Relaxed surfaces of Ni2As2O7 (P-3)

Miller indices refer to the conventional cell with roughly a = 4.9 Å, c = 11.0 Å. A slab's termination, or an adsorbate's site, needn't be the most stable one. Unless it was free, the lattice is the bulk crystal's, which may come from another functional.

A (0001) slab (4 As, 4 Ni and 14 O atoms), relaxed in r2SCAN+rVV10:
22
Lattice="4.9176 0 0 -2.4588 4.2588 0 0 0 25.172" pbc="T T F"
O 0 2.839 6.979
As 0 2.839 8.568
O -0.667 1.354 9.29
O 1.619 3.004 9.29
O -0.952 4.159 9.29
Ni 2.459 1.42 10.165
As 0 0 10.529
O 3.357 0.114 11.397
O 0.879 1.295 11.397
O 3.141 2.85 11.397
Ni 0 2.839 12.349
Ni 2.459 1.42 12.823
O -0.682 1.409 13.775
O 1.58 2.964 13.775
O -0.898 4.145 13.775
As 0 0 14.643
Ni 0 2.839 15.007
O 3.411 0.1 15.882
O 0.839 1.255 15.882
O 3.126 2.904 15.882
As 2.459 1.42 16.604
O 2.459 1.42 18.193

A (0001) slab (8 As, 8 Ni and 28 O atoms), relaxed in r2SCAN+rVV10 with the first 24 atoms held:
44
Lattice="4.9176 0 0 -2.4588 4.2588 0 0 0 36.1502" pbc="T T F"
Ni 0 2.839 12.351
Ni 2.459 1.42 12.821
O -0.675 1.416 13.771
O 1.57 2.967 13.771
O -0.895 4.135 13.771
As 0 0 14.628
Ni 0 2.839 15.029
O 3.421 0.124 15.865
O 0.855 1.234 15.865
O 3.1 2.901 15.865
As 2.459 1.42 16.584
O 0 2.839 17.968
O 2.459 1.42 18.182
As 0 2.839 19.566
O -0.641 1.358 20.285
O 1.603 3.024 20.285
O -0.962 4.135 20.285
Ni 2.459 1.42 21.122
As 0 0 21.522
O 3.354 0.123 22.379
O 0.888 1.292 22.379
O 3.134 2.843 22.379
Ni 0 2.839 23.329
Ni 2.459 1.42 23.799
O 0 2.839 6.979
As 0 2.839 8.568
O -0.667 1.354 9.29
O 1.619 3.004 9.29
O -0.952 4.159 9.29
Ni 2.459 1.42 10.165
As 0 0 10.529
O 3.357 0.114 11.397
O 0.879 1.295 11.397
O 3.141 2.85 11.397
O -0.682 1.409 24.754
O 1.58 2.964 24.754
O -0.898 4.145 24.754
As 0 0 25.621
Ni 0 2.839 25.985
O 3.411 0.1 26.86
O 0.839 1.255 26.86
O 3.126 2.904 26.86
As 2.459 1.42 27.582
O 2.459 1.42 29.172
